Relaxed crystal structures

K3OCl (Pnma), relaxed in r2SCAN+rVV10:
{"group": "Pnma", "cell": {"a": 7.265, "b": 10.146, "c": 7.09}, "sites": [["K", "4c", 0.022, 0.25, 0.0721], ["K", "8d", 0.2082, 0.0383, 0.7069], ["O", "4a", 0, 0, 0], ["Cl", "4c", 0.4532, 0.25, 0.9876]]}

Na3SI (Pnma), relaxed in r2SCAN+rVV10:
{"group": "Pnma", "cell": {"a": 7.406, "b": 10.401, "c": 7.379}, "sites": [["Na", "4c", 0.0273, 0.25, 0.0787], ["Na", "8d", 0.2164, 0.0423, 0.7159], ["S", "4a", 0, 0, 0], ["I", "4c", 0.4716, 0.25, 0.9925]]}

Na3SF (Pnma), relaxed in r2SCAN+rVV10:
{"group": "Pnma", "cell": {"a": 6.247, "b": 8.774, "c": 6.191}, "sites": [["Na", "4c", 0.0113, 0.25, 0.0567], ["Na", "8d", 0.2105, 0.0305, 0.71], ["S", "4c", 0.4648, 0.25, 0.995], ["F", "4a", 0, 0, 0]]}

KCaCl3 (Pnma), relaxed in r2SCAN+rVV10:
{"group": "Pnma", "cell": {"a": 7.562, "b": 10.342, "c": 7.125}, "sites": [["K", "4c", 0.076, 0.25, 0.474], ["Ca", "4a", 0, 0, 0], ["Cl", "4c", 0.4694, 0.25, 0.6067], ["Cl", "8d", 0.1967, 0.5541, 0.6905]]}

K3SeI (Pnma), relaxed in r2SCAN+rVV10:
{"group": "Pnma", "cell": {"a": 8.75, "b": 11.811, "c": 8.321}, "sites": [["K", "4c", 0.056, 0.25, 0.1222], ["K", "8d", 0.2039, 0.0635, 0.6998], ["Se", "4a", 0, 0, 0], ["I", "4c", 0.4345, 0.25, 0.9752]]}
